Computed properties of NaCaInF6 (P3)

NaCaInF6 was modelled from NaCaYF6 (P3; itself a constructed crystal) by replacing Y by In.

How was it computed?
Structure relaxed by HSE06 in the program VASP. Also run on that structure: RPA@r2SCAN (VASP). Relaxed separately: r2SCAN (VASP).

Computing times, on virtual CPUs of a shared AMD EPYC server
Method | k-points | One run
HSE06 (VASP) | 3×3×5 | 9.2 min on 16 CPUs
r2SCAN (VASP) | 5×5×7 | 4.8 min on 2 CPUs
r2SCAN+rVV10 (VASP) | 5×5×7 | 15 min on 1 CPU
MVS (VASP) | 5×5×7 | 9.7 min on 1 CPU
DD-r2SCANH (VASP) | 3×3×4 | 3.4 min on 12 CPUs
RPA@r2SCAN (VASP) | n/a | 63 min on 16 CPUs
HSE06+BSE (VASP) | 4×4×5 | 6.7 min on 16 CPUs
One run is the wall time to compute the 9-atom cell from scratch, at fixed geometry with those k-points, plus any analysis of its bands, orbitals and charges, which differs between methods. One run of DD-r2SCANH (VASP) leaves out the run for its permittivity. Semilocal runs correct the energies, forces and stresses of HSE06 (VASP) for a coarse k-mesh, and a single run's time leaves them out. The time of a method with +BSE in its name includes its semilocal bands and screening, but not the run whose gap it borrows. The RPA's time for a cell covers about twenty starts of its program, on the primitive cell and several k-meshes, which count as one run.

The RPA's numerical error is about 5 meV per atom in a crystal with a clear gap and 15 in one without, or at times three times that, so it doesn't resolve smaller differences. The HSE06 k-mesh is coarse, which can put its gap about 0.05 eV off.

Where are the atoms?
The crystal is trigonal (P3). Its primitive cell in extended XYZ format, in Å:
9
Lattice="5.9289 0 0 -2.9644 5.1345 0 0 0 3.4805" pbc="T T T"
F -0.855 4.822 0.911
F 1.639 3.464 0.911
F -0.784 1.983 0.911
F 3.569 3.074 2.663
F 3.842 0.506 2.663
F 1.482 1.554 2.663
Na 0 0 0.008
Ca 0 3.423 2.635
In 2.964 1.712 0.938

Na has 6 F at 2.30 to 2.32 Å.

What does the calculation predict?
Property | HSE06 | r2SCAN | RPA@r2SCAN
Band gap (eV) | 6.71 | 5.33 | n/a
Formation energy (eV/atom) | −3.149 | −3.347 | −3.250
Volume per atom (Å³) | 11.77 | 11.58 | n/a
Harmonic-mean electron mass (m_e) | n/a | 0.587 | n/a

In HSE06 the gap is indirect. The hybrid DD-r2SCANH in the program VASP disagrees on the band gap, giving 9.63 eV. Excitons were added by the Bethe-Salpeter equation (HSE06+BSE, in VASP), on PBEsol bands moved rigidly to the gap of HSE06. In tests, such excitons' binding energies lay up to 35% above those of published calculations. The ions are held still. In a polar crystal their screening weakens the real binding, at times severalfold if it is well under 1 eV. The equation's k-mesh and limited bands can put its refractive index 5% off, or 10% near the absorption edge. HSE06's gap is often 1 to 3 eV too narrow in a wide-gap crystal, and about 1 eV in a thin film, which puts the excitons too low by as much, and an index up to 15% too high. In HSE06+BSE, the lowest direct exciton's binding energy is 1.55 eV, the lowest bright exciton's energy is 5.62 eV and the mean refractive index at 589 nm is 1.62. The binding energy counts from the smallest direct gap, and that exciton is dark or weak.

What is known of its stability?
At 0 K, the machine-learned potential PET-MAD-S 1.6 finds no imaginary vibration in a supercell of 18 atoms.